Relaxed structures: amorphous SiO2/HfO2 with an oxide layer of 75% P and 25% B

Each slab has the added oxide between SiO2 below and HfO2 above. Learned potentials melted, quenched and relaxed it. DFT then relaxed only its middle, for up to 12 steps.

A slab (B2Hf24O114P6Si24), relaxed in r2SCAN:
170
Lattice="10.5 0 0 0 10.5 0 0 0 30" pbc="T T F"
O 3.78 10.468 5.215
O 1.109 0.936 5.294
O 9.047 0.356 5.505
O 6.567 9.819 5.474
O 8.426 7.992 5.632
Si 2.573 0.771 5.975
Si 8.095 9.594 6.006
Si 10.237 1.318 6.129
O 10.096 2.97 6.139
O 6.473 6.124 6.131
Si 5.128 10.182 6.139
O 3.135 2.263 6.313
O 8.878 5.301 6.378
Si 7.968 6.648 6.488
O 5.051 3.951 6.659
O 5.435 1.147 6.821
O 4.681 8.892 7.025
Si 4.541 2.48 7.109
Si 9.962 4.317 7.101
Si 5.628 5.337 7.282
O 0.673 5.413 7.381
O 2.347 10.496 7.41
O 8.275 9.634 7.619
O 10.433 0.871 7.684
O 2.32 7.533 7.8
O 4.578 6.407 7.889
Si 3.906 7.888 8.038
O 7.896 7.128 8.057
Si 0.96 6.769 8.275
O 10.276 7.886 8.262
Si 1.273 0.52 8.515
O 9.624 3.639 8.548
O 6.603 4.826 8.48
Si 8.754 8.41 8.571
O 4.354 2.448 8.716
O 1.812 1.944 9.15
Si 3.095 2.785 9.639
O 2.859 4.386 9.59
O 3.93 8.402 9.583
O 8.046 2.014 9.759
O 1.008 6.185 9.82
O 0.963 10.105 9.79
Si 9.014 3.284 9.986
Si 6.701 5.002 10.108
O 8.579 8.779 10.075
O 8.204 4.577 10.52
O 6.027 1.25 10.637
B 7.386 1.187 10.621
Si 2.095 5.324 10.68
O 6.457 6.503 10.694
O 5.683 3.961 10.821
O 3.646 2.327 11.096
Si 3.524 8.075 11.137
O 10.012 2.87 11.177
Si 5.242 2.482 11.335
O 3.024 6.51 11.323
Si 1.111 10.14 11.426
O 8.063 0.379 11.486
Si 8.651 9.385 11.558
O 2.404 9.154 11.686
O 1.59 4.176 11.764
O 1.282 1.193 11.975
Si 6.335 7.426 12.035
O 4.923 8.222 11.963
O 10.218 9.487 12.015
Si 0.783 2.772 12.152
O 7.617 8.389 12.335
O 5.576 2.327 12.875
O 6.225 6.412 13.309
O 0.506 2.942 13.757
O 7.045 4.194 14.035
Si 6.043 2.867 14.294
P 6.95 5.69 14.477
O 8.341 6.24 14.641
O 6.887 1.734 15.04
O 4.772 3.405 15.095
P 0.136 3.112 15.268
O 1.304 6.513 15.286
O 9.951 4.438 15.495
O 9.701 1.962 15.629
O 6.088 5.828 15.713
O 9.923 8.353 15.669
O 3.408 7.948 15.854
O 1.409 3.07 16.115
Hf 9.785 6.414 16.138
O 8.244 9.975 16.233
P 2.367 6.829 16.283
B 8.769 8.736 16.273
O 5.59 9.117 16.289
Hf 8.022 1.372 16.57
O 3.242 5.631 16.685
Hf 4.973 4.38 16.778
O 8.159 7.6 16.937
P 4.342 8.754 16.915
O 6.795 3.446 17.138
O 3.407 9.982 17.26
O 1.37 0.75 17.62
O 1.77 7.309 17.608
O 3.962 3.034 17.761
Hf 2.077 2.785 18.025
O 6.254 0.871 18.213
O 9.842 5.861 18.202
O 8.907 2.786 18.289
O 4.366 7.987 18.291
P 2.453 0.043 18.39
Si 7.579 3.649 18.534
O 8.649 0.433 18.605
O 4.784 5.332 18.726
O 9.723 8.541 18.793
O 1.807 4.657 18.951
O 7.532 5.202 18.982
Hf 2.968 6.321 19.011
Hf 8.269 7.214 18.956
O 6.951 9.056 19.037
P 7.255 0.078 19.086
O 3.253 1.162 19.088
O 2.032 9.47 19.373
O 0.951 2.341 19.637
O 6.63 3.147 19.797
Hf 9.742 1.746 20.059
Hf 0.107 5.213 20.057
Hf 5.101 1.68 20.154
Hf 5.835 5.062 20.338
O 1.456 6.805 20.276
Hf 5.321 8.473 20.31
Hf 0.363 8.633 20.284
O 6.69 6.987 20.401
O 6.99 0.545 20.51
O 4.122 6.884 20.704
O 9.453 6.853 20.702
O 4.477 10.275 20.734
O 4.343 3.429 20.778
O 9.384 3.63 20.755
O 9.83 10.355 20.812
O 0.172 1.648 22.385
O 5.425 1.649 22.391
O 0.175 5.144 22.383
O 5.424 5.15 22.391
O 0.174 8.646 22.385
O 5.427 8.645 22.389
O 8.145 1.649 22.578
O 2.899 1.651 22.587
O 2.897 5.152 22.585
O 8.147 5.152 22.578
O 8.149 8.649 22.579
O 2.897 8.653 22.587
Hf 4.013 3.403 22.876
Hf 9.261 3.4 22.865
Hf 4.011 6.903 22.877
Hf 9.263 6.9 22.866
Hf 4.013 10.401 22.878
Hf 9.262 10.401 22.867
Hf 1.426 1.65 23.971
Hf 6.679 1.648 23.973
Hf 1.425 5.148 23.971
Hf 6.68 5.15 23.972
Hf 1.424 8.649 23.973
Hf 6.681 8.647 23.973
O 0.132 3.401 24.339
O 5.385 3.403 24.348
O 0.132 6.9 24.34
O 5.385 6.905 24.347
O 0.133 10.4 24.34
O 5.387 10.399 24.348
O 2.574 3.4 24.399
O 7.826 3.4 24.391
O 2.571 6.9 24.4
O 7.828 6.898 24.396
O 2.573 10.401 24.402
O 7.828 10.399 24.394

A slab (B2Hf24O114P6Si24), relaxed in r2SCAN:
170
Lattice="10.5 0 0 0 10.5 0 0 0 30" pbc="T T F"
O 0.8 4.905 5.296
O 2.121 7.28 5.28
O 0.813 2.128 5.641
O 3.674 9.359 5.585
O 4.831 1.484 5.689
O 10.127 7.461 5.651
O 3.021 3.514 5.757
Si 0.868 6.426 5.863
O 6.137 9.443 5.92
Si 1.425 3.586 6.044
O 0.05 10.174 6.054
Si 4.831 10.38 6.163
Si 3.241 7.932 6.252
Si 4.372 2.923 6.445
O 5.405 4.219 6.43
O 4.287 6.705 6.436
Si 9.913 8.779 6.604
O 6.742 6.724 6.672
Si 0.687 0.964 6.791
O 8.355 8.876 6.834
Si 6.857 8.357 6.916
Si 5.452 5.758 7.043
O 2.126 0.716 7.534
O 1.055 6.288 7.482
O 1.073 3.748 7.62
O 2.691 8.242 7.769
O 4.603 10.493 7.756
O 10.264 1.556 8.015
O 4.023 2.496 7.988
O 0.096 8.623 8.067
Si 3.498 0.993 8.386
Si 1.317 7.613 8.372
O 6.269 8.581 8.402
O 5.309 5.519 8.65
Si 0.381 2.865 8.774
Si 6.43 9.7 9.606
O 6.397 0.89 9.797
O 9.555 2.976 9.783
O 1.548 2.688 9.914
O 1.463 7.165 9.88
O 7.995 9.389 9.881
O 3.546 0.731 9.964
O 6.339 3.668 10.011
Si 5.742 5.173 10.153
O 5.188 9.217 10.561
Si 6.439 2.235 10.752
O 6.831 6.212 10.864
O 4.391 5.245 11.017
O 2.416 9.259 10.998
Si 3.819 9.984 10.998
Si 9.343 2.037 11.149
O 10.332 8.438 11.084
Si 9.011 9.326 11.129
O 9.475 0.396 11.294
Si 1.441 8 11.335
Si 1.515 2.952 11.536
O 7.816 2.293 11.614
O 5.231 2.306 11.842
O 2.038 4.426 11.843
O 2.494 6.925 12.041
O 0.027 2.628 12.097
Si 3.191 5.509 12.064
Si 7.425 6.928 12.202
O 7.984 8.452 12.153
O 2.541 1.988 12.31
O 4.168 0.047 12.502
Si 4.044 1.638 12.683
O 8.736 6.019 12.681
O 1.119 8.502 13.111
O 6.316 6.786 13.398
O 3.98 5.437 13.527
O 0.321 5.14 13.924
P 9.566 5.872 13.995
Si 4.884 6.624 14.129
O 4.216 2.227 14.229
O 4.108 7.976 14.385
O 9.784 7.389 14.511
P 0.531 8.381 14.466
O 10.411 9.719 14.88
O 6.11 0.902 14.996
O 8.522 5.338 15.026
O 6.132 3.408 15.33
P 5.258 2.186 15.354
O 2.821 0.088 15.532
O 7.785 9.671 15.53
O 1.506 7.973 15.574
O 5.345 6.098 15.707
O 1.544 3.081 15.857
Hf 3.342 8.804 15.998
O 8.934 1.947 16.062
P 6.534 10.284 16.076
Hf 7.076 5.055 16.29
O 5.354 9.363 16.302
Hf 9.544 10.464 16.469
O 4.551 1.949 16.701
Hf 2.426 1.35 16.998
P 1.135 3.99 16.984
B 4.659 5.872 16.968
O 1.273 5.486 17.094
O 0.679 0.705 17.314
P 8.914 2.725 17.349
O 3.645 6.668 17.32
O 6.774 0.561 17.371
O 10.094 3.778 17.383
O 7.655 3.558 17.565
O 5.293 4.862 17.657
O 7.782 6.272 17.707
O 9.345 9.276 17.966
O 3.262 9.67 17.987
O 2.045 3.424 18.121
O 9.059 1.785 18.526
Hf 5.114 0.373 18.694
Hf 2.147 6.253 18.901
B 7.631 6.602 19.007
O 6.11 9.067 18.954
O 3.162 1.388 19.083
O 1.077 7.833 19.235
O 5.802 2.02 19.463
Hf 6.026 3.942 19.564
O 6.434 6.194 19.662
O 8.454 7.324 19.816
Hf 9.569 8.981 19.829
Hf 2.501 9.269 19.834
O 3.595 7.429 19.89
Hf 2.389 3.038 20.109
O 1.454 4.976 20.23
Hf 5.505 7.923 20.274
O 0.592 2.306 20.377
O 7.919 3.746 20.36
O 4.235 4.349 20.382
O 8.34 0.012 20.516
Hf 9.159 2.086 20.509
O 4.36 9.922 20.535
O 0.784 10.033 20.534
O 2.608 3.505 22.14
O 6.105 3.507 22.142
O 9.607 3.502 22.144
O 2.607 8.753 22.156
O 6.106 8.755 22.156
O 9.606 8.751 22.155
O 2.608 0.779 22.343
O 6.11 0.78 22.346
O 9.608 0.774 22.348
O 2.607 6.031 22.341
O 6.112 6.031 22.346
O 9.61 6.029 22.342
Hf 0.858 4.917 22.626
Hf 4.358 4.919 22.626
Hf 7.86 4.917 22.629
Hf 0.859 10.165 22.64
Hf 4.358 10.167 22.64
Hf 7.857 10.165 22.642
Hf 2.609 2.256 23.725
Hf 6.109 2.255 23.727
Hf 9.609 2.251 23.728
Hf 2.608 7.498 23.735
Hf 6.11 7.5 23.737
Hf 9.61 7.497 23.735
O 0.861 3.546 24.097
O 4.355 3.547 24.097
O 7.854 3.544 24.099
O 0.858 8.793 24.111
O 4.357 8.793 24.111
O 7.854 8.791 24.113
O 0.859 1.107 24.158
O 4.359 1.108 24.156
O 7.859 1.106 24.161
O 0.858 6.351 24.157
O 4.358 6.352 24.155
O 7.864 6.351 24.16

A slab (B2Hf24O114P6Si24), relaxed in r2SCAN:
170
Lattice="10.5 0 0 0 10.5 0 0 0 30" pbc="T T F"
O 8.537 1.519 5.321
O 7.318 6.586 5.423
O 7.627 9.33 5.357
O 8.149 4.062 5.596
O 9.685 7.836 5.553
O 0.241 3.421 5.663
O 1.026 5.926 5.827
Si 9.214 2.897 5.98
O 5.529 4.662 5.968
Si 8.112 7.9 5.987
Si 7.677 0.293 6.051
O 2.837 4.144 6.215
Si 7.079 5.138 6.157
Si 0.442 7.311 6.405
O 6.146 0.677 6.485
Si 1.261 4.443 6.465
O 1.574 8.473 6.671
Si 4.309 4.074 6.893
O 4.557 2.524 7.206
O 8.451 0.153 7.469
O 9.367 2.627 7.578
O 7.882 7.853 7.608
O 7.405 5.312 7.749
Si 5.653 1.527 7.804
O 10.353 6.924 7.856
O 3.285 7.091 7.969
O 0.984 4.418 8.084
Si 2.449 8.462 8.055
Si 8.473 1.536 8.338
O 4.376 4.827 8.328
O 7.002 2.208 8.407
O 3.362 9.729 8.403
Si 7.291 6.694 8.597
O 5.745 7.101 8.745
Si 4.351 6.326 8.904
O 5.176 0.701 9.131
Si 10.472 7.858 9.302
O 1.514 8.302 9.359
O 9.703 9.287 9.484
Si 1.16 4.293 9.662
Si 3.959 10.344 9.746
O 9.124 1.246 9.787
O 2.599 3.559 10.016
O 7.837 6.303 10.005
O 2.852 0.797 10.424
O 10.346 3.789 10.453
O 1.644 5.641 10.498
O 4.139 6.041 10.481
Si 9.589 10.448 10.631
O 10.054 7.154 10.703
O 4.283 9.142 10.825
Si 3.069 4.901 10.884
Si 8.643 6.665 11.331
O 0.498 0.222 11.472
O 8.377 10.083 11.652
Si 2.042 0.656 11.814
Si 9.885 4.08 11.992
O 8.896 5.34 12.175
O 7.697 7.658 12.16
O 3.571 4.343 12.299
O 9.031 2.798 12.454
Si 4.277 9.226 12.482
O 2.132 2.058 12.628
Si 7.444 9.179 12.626
O 5.855 9.591 12.706
O 2.979 10.181 12.748
O 0.689 4.372 12.907
Si 3.086 3.168 13.289
O 3.959 8.039 13.608
O 4.454 2.484 13.909
Si 8.401 2.592 13.929
O 6.85 3.243 13.909
O 8.107 1.021 14.044
B 1.137 4.652 14.174
O 7.949 9.217 14.165
O 2.333 3.945 14.503
P 5.63 2.948 14.832
B 8.181 10.396 14.781
O 9.394 3.21 14.993
P 3.272 7.607 14.981
O 0.649 5.483 15.066
O 1.815 7.893 15.061
O 3.671 6.18 15.229
O 5.265 4.204 15.62
O 8.654 6.747 15.637
O 5.979 1.937 15.9
O 6.136 7.467 16.078
O 8.479 10.418 16.108
O 3.975 8.497 16.153
O 0.216 0.976 16.496
O 10.407 8.918 16.507
Hf 0.326 6.824 16.572
P 7.537 6.884 16.612
Hf 3.104 4.749 16.719
Hf 10.324 3.079 16.799
P 9.861 10.278 16.834
O 1.78 3.378 16.913
P 5.161 8.201 17.168
O 8.245 2.453 17.322
O 9.916 5.008 17.388
O 7.221 5.549 17.354
Hf 6.47 3.408 17.483
O 1.986 6.173 17.477
O 7.836 8.01 17.596
O 5.629 9.492 17.754
O 4.534 4.07 18.097
O 4.88 7.147 18.244
O 9.415 10.402 18.331
O 9.975 7.15 18.657
O 1.274 8.822 18.813
O 6.013 1.935 18.882
O 10.205 2.803 18.853
Hf 8.916 5.314 19.11
O 3.487 10.041 19.111
Hf 8.283 1.748 19.267
Hf 8.533 8.727 19.313
O 7.553 3.829 19.361
P 2.14 9.69 19.726
O 7.393 10.338 19.819
Hf 5.332 0.007 19.871
O 2.475 3.415 19.889
O 7.563 6.882 19.9
O 1.484 0.558 20.034
Hf 4.387 3.349 20.002
Hf 5.635 6.858 20.293
Hf 0.734 7.3 20.328
Hf 0.863 2.412 20.404
O 10.176 5.368 20.624
O 5.058 8.647 20.708
O 4.417 1.513 20.824
O 4.617 5.204 20.753
O 9.789 8.513 20.834
O 9.451 1.704 20.879
O 2.238 8.678 20.919
O 0.573 3.366 22.477
O 5.82 3.371 22.456
O 0.571 6.871 22.48
O 5.818 6.875 22.459
O 0.572 10.373 22.478
O 5.818 10.382 22.455
O 3.291 3.373 22.66
O 8.545 3.368 22.664
O 3.289 6.875 22.656
O 8.546 6.871 22.667
O 3.289 10.374 22.658
O 8.545 10.37 22.662
Hf 4.408 1.624 22.939
Hf 4.407 5.124 22.94
Hf 4.406 8.626 22.938
Hf 9.663 1.619 22.959
Hf 9.66 5.119 22.962
Hf 9.661 8.622 22.961
Hf 7.068 3.369 24.045
Hf 7.068 6.872 24.046
Hf 7.069 10.373 24.044
Hf 1.827 3.37 24.059
Hf 1.827 6.872 24.059
Hf 1.827 10.372 24.06
O 0.532 1.624 24.436
O 5.776 1.628 24.416
O 0.53 5.121 24.436
O 5.775 5.126 24.413
O 0.532 8.623 24.436
O 5.776 8.631 24.409
O 2.976 1.621 24.476
O 8.218 1.619 24.478
O 2.975 5.123 24.474
O 8.214 5.119 24.477
O 2.976 8.622 24.475
O 8.216 8.622 24.479

A slab (B2Hf24O114P6Si24), relaxed in r2SCAN:
170
Lattice="10.5 0 0 0 10.5 0 0 0 30" pbc="T T F"
O 0.289 7.352 5.271
O 8.168 8.371 5.269
O 7.539 0.433 5.429
O 5.524 9.154 5.401
O 8.546 5.795 5.479
O 2.95 8.216 5.476
O 7.878 3.098 5.805
Si 9.219 7.242 5.803
Si 7.068 9.426 5.871
O 3.415 0.221 6.131
Si 4.06 9.236 6.13
O 9.895 1.526 6.198
O 10.325 4.081 6.176
Si 1.636 7.568 6.197
Si 8.265 1.59 6.306
O 1.94 2.366 6.324
Si 8.732 4.411 6.297
Si 0.412 2.685 6.741
O 2.099 6.208 6.97
Si 2.875 1.327 7.175
O 9.375 7.399 7.421
O 1.203 8.597 7.387
O 7.112 9.356 7.503
O 4.313 8.902 7.681
O 4.19 2.051 7.821
O 8.316 4.594 7.841
O 7.849 1.303 7.885
O 9.588 9.929 8.135
Si 10.303 8.498 8.184
O 1.874 0.763 8.365
O 0.317 2.795 8.369
O 5.764 4.244 8.37
O 3.12 4.274 8.395
Si 2.657 5.803 8.444
Si 8.041 10.284 8.47
Si 4.426 3.384 8.723
O 3.954 6.67 8.9
Si 7.227 4.524 9.014
Si 4.158 8.251 9.118
Si 0.92 1.668 9.349
O 1.527 5.987 9.577
O 10.452 8.096 9.731
O 7.467 5.898 9.86
O 2.837 8.841 9.856
O 7.793 9.928 10.023
O 7.433 3.302 10.073
O 5.389 8.647 10.09
O 10.183 1.063 10.231
O 4.528 3.044 10.3
O 1.93 2.192 10.501
Si 0.627 6.875 10.573
O 4.922 0.58 11.079
O 9.944 5.914 11.087
Si 8.333 6.096 11.24
Si 2.522 8.882 11.447
Si 8.004 9.277 11.517
Si 5.224 9.528 11.457
Si 4.736 2.11 11.587
O 8.174 7.669 11.643
Si 7.476 3.31 11.691
O 1.52 7.632 11.734
Si 9.75 1.15 11.811
O 1.943 10.332 11.806
Si 1.999 1.448 11.947
O 8.578 2.212 12.105
O 7.833 4.824 12.158
O 3.955 8.845 12.235
O 9.192 10.161 12.213
O 6.598 9.553 12.284
O 6.076 2.69 12.361
O 3.4 2.035 12.556
O 0.553 1.669 12.663
O 5.097 5.931 13.29
O 9.786 5.831 14.006
P 4.545 6.608 14.438
O 2.953 6.52 14.517
O 4.881 8.067 14.705
O 8.604 2.144 14.92
O 5.221 0.44 15.122
Hf 6.524 1.892 15.228
B 9.128 1.003 15.322
O 5.184 3.453 15.35
P 10.372 5.862 15.331
O 8.064 0.024 15.521
O 10.464 0.629 15.508
O 0.822 4.53 15.529
B 2.283 7.194 15.517
O 0.917 7.078 15.567
O 4.954 5.857 15.858
O 2.392 0.006 16.033
O 1.715 2.341 15.99
Hf 4.392 9.488 16.082
P 1.218 0.865 16.423
O 3.073 4.358 16.355
P 4.661 4.416 16.381
O 2.921 7.959 16.429
O 9.266 8.635 16.464
O 6.641 8.66 16.53
P 1.637 3.775 16.597
O 9.583 5.945 16.612
P 7.987 9.389 16.633
O 6.716 2.041 17.042
O 0.777 0.911 17.848
O 5.077 4.229 17.817
Hf 10.227 7.446 17.937
O 1.205 3.776 18.004
O 7.923 10.036 18.011
O 1.509 6.332 18.078
O 4.538 9.473 18.119
O 8.009 4.602 18.407
O 4.663 6.83 18.382
O 1.121 8.901 18.406
O 8.236 7.377 18.59
Hf 2.856 7.758 18.678
Hf 7.086 2.934 18.786
Hf 6.34 7.921 18.764
O 8.669 1.917 19.371
O 2.862 1.161 19.616
O 6.151 1.246 19.696
Hf 1.242 10.441 19.724
Hf 1.228 5.093 19.817
O 10.232 6.655 19.806
Hf 4.51 0.192 19.873
Hf 8.061 0.201 19.922
Hf 4.629 5.293 19.898
Hf 8.41 5.699 19.935
O 6.405 6.482 20.142
O 2.887 6.49 20.198
O 6.156 3.91 20.342
O 2.961 4.034 20.303
O 2.877 9.2 20.275
O 6.34 9.256 20.267
O 9.849 9.768 20.271
O 9.943 4.225 20.384
O 1.117 5.24 21.971
O 4.624 5.238 21.973
O 8.126 5.237 21.974
O 1.125 10.492 21.977
O 4.621 10.489 21.976
O 8.124 10.487 21.976
O 1.123 2.714 22.167
O 4.624 2.712 22.167
O 8.124 2.709 22.163
O 1.124 7.966 22.168
O 4.623 7.962 22.165
O 8.124 7.961 22.165
Hf 2.873 3.829 22.455
Hf 6.375 3.829 22.456
Hf 9.873 3.831 22.456
Hf 2.874 9.082 22.46
Hf 6.374 9.08 22.458
Hf 9.875 9.082 22.459
Hf 1.123 1.246 23.56
Hf 4.623 1.244 23.559
Hf 8.124 1.245 23.558
Hf 1.122 6.494 23.556
Hf 4.623 6.495 23.555
Hf 8.124 6.494 23.556
O 2.869 5.204 23.923
O 6.375 5.203 23.926
O 9.873 5.203 23.929
O 2.874 10.455 23.932
O 6.373 10.453 23.927
O 9.874 10.454 23.931
O 2.873 2.396 23.985
O 6.375 2.395 23.986
O 9.871 2.396 23.985
O 2.874 7.644 23.985
O 6.373 7.644 23.985
O 9.872 7.645 23.985

A slab (B2Hf24O114P6Si24), relaxed in r2SCAN:
170
Lattice="10.5 0 0 0 10.5 0 0 0 30" pbc="T T F"
O 8.62 4.161 5.203
O 5.714 4.137 5.396
O 0.747 5.16 5.361
O 2.702 7.331 5.489
O 5.277 7.773 5.675
O 3.892 2.138 5.823
O 7.341 6.293 5.812
Si 7.195 4.681 5.874
Si 10.064 4.243 6.023
O 3.81 9.864 6
O 3.202 4.806 6.112
Si 2.022 5.938 6.078
Si 4.367 3.67 6.246
Si 3.845 8.242 6.243
O 0.061 2.708 6.372
Si 6.628 7.547 6.529
O 7.486 8.92 6.461
O 9.301 0.423 6.642
Si 3.911 0.792 6.781
Si 8.727 9.537 7.293
O 7.202 4.192 7.412
O 9.757 8.275 7.375
Si 9.943 1.676 7.496
O 9.688 4.899 7.474
O 1.394 6.51 7.461
O 2.667 0.768 7.792
O 5.21 1.019 7.777
O 4.679 3.568 7.835
O 3.847 7.892 7.847
O 6.277 7.185 8.096
Si 0.535 7.675 8.181
Si 8.517 4.153 8.331
O 8.979 2.593 8.448
O 1.433 8.998 8.425
O 0.371 0.977 8.628
O 8.257 10.079 8.743
Si 1.675 0.043 8.829
Si 5.148 2.332 8.764
Si 4.896 7.31 8.954
O 6.55 2.606 9.536
O 8.275 5.009 9.633
O 4.236 5.968 9.621
O 10.482 7.119 9.597
O 4.05 2.226 9.937
O 5.09 8.344 10.175
O 2.258 0.116 10.3
Si 8.4 9.994 10.397
O 1.811 5.807 10.886
Si 3.417 5.704 11.019
O 9.932 10.063 10.971
O 7.624 0.775 11.052
Si 7.025 2.281 11.066
Si 0.413 6.598 11.062
O 7.904 8.575 11.059
Si 8.364 4.982 11.227
Si 4.165 2.686 11.488
O 8.061 3.426 11.625
O 3.791 4.257 11.632
O 9.837 5.519 11.65
Si 4.637 8.282 11.74
Si 2.698 0.214 11.84
O 7.267 6.056 11.755
O 5.69 2.424 11.979
O 3.81 6.917 12.018
O 0.478 7.883 12.067
O 3.824 9.6 12.066
O 3.124 1.721 12.252
Si 7.389 7.602 12.273
Si 0.111 9.462 12.333
O 5.936 8.182 12.683
O 1.427 10.301 12.717
O 8.246 7.545 13.633
O 9.73 9.701 13.675
O 4.977 0.442 13.987
O 6.955 9.664 15.008
Hf 8.778 8.773 15.069
P 5.494 10.118 15.058
O 4.643 8.857 15.54
O 7.376 4.804 15.743
O 8.116 7.166 16.331
O 0.396 8.338 16.305
O 5.278 0.418 16.48
O 7.034 2.07 16.52
P 7.134 6.075 16.581
O 5.681 6.553 16.742
B 5.929 1.469 17.037
O 8.668 9.834 16.958
O 10.242 3.384 17.116
Hf 8.164 3.507 17.157
O 2.139 9.933 17.349
Hf 4.624 8.233 17.383
P 1.336 8.605 17.423
O 1.941 2.122 17.641
O 2.516 7.504 17.587
O 1.935 4.594 17.815
P 1.06 3.343 17.925
O 6.432 8.976 17.919
O 7.458 5.399 17.998
O 5.364 1.843 18.242
P 7.848 9.547 18.167
Hf 2.81 0.704 18.845
O 0.699 8.595 18.841
O 7.771 0.361 18.997
O 7.455 3.022 18.965
B 6.055 2.743 19.145
O 8.476 8.528 19.124
O 4.07 9.505 19.113
O 5.204 4.001 19.165
O 4.406 6.718 19.21
Hf 2.399 5.986 19.285
O 0.598 3.262 19.401
O 0.26 5.943 19.369
Hf 6.242 5.744 19.731
O 1.111 0.5 19.945
O 8.262 6.169 20.268
O 3.008 2.052 20.44
O 5.965 2.135 20.547
P 9.792 5.997 20.526
O 2.364 7.491 20.662
Hf 7.738 1.145 20.803
O 6.109 7.516 20.838
Hf 4.183 8.405 20.792
Hf 0.895 9.065 20.792
O 2.873 4.793 20.936
Hf 4.378 3.418 20.956
Hf 8.003 8.274 21.041
Hf 0.842 2.277 21.054
O 9.496 1.939 21.248
O 10.001 7.362 21.259
O 5.982 4.801 21.419
O 9.953 4.785 21.411
O 9.519 9.828 21.393
O 6.65 9.999 21.381
O 2.772 9.813 21.451
O 0.971 3.424 23.024
O 4.469 3.429 23.022
O 7.978 3.423 23.024
O 0.974 8.673 23.032
O 4.473 8.677 23.03
O 7.982 8.672 23.033
O 0.97 0.701 23.227
O 4.471 0.703 23.222
O 7.974 0.699 23.226
O 0.972 5.951 23.225
O 4.474 5.955 23.217
O 7.974 5.952 23.222
Hf 2.723 4.841 23.506
Hf 6.223 4.842 23.505
Hf 9.723 4.838 23.51
Hf 2.72 10.089 23.515
Hf 6.221 10.09 23.514
Hf 9.723 10.087 23.518
Hf 0.971 2.178 24.612
Hf 4.47 2.179 24.606
Hf 7.972 2.176 24.61
Hf 0.974 7.424 24.617
Hf 4.475 7.425 24.612
Hf 7.976 7.423 24.616
O 2.721 1.033 25.037
O 6.219 1.032 25.035
O 9.72 1.03 25.04
O 2.72 3.473 24.981
O 6.219 3.472 24.976
O 9.721 3.472 24.986
O 2.727 6.278 25.034
O 6.223 6.279 25.033
O 9.722 6.277 25.038
O 2.722 8.721 24.988
O 6.225 8.721 24.986
O 9.726 8.719 24.995
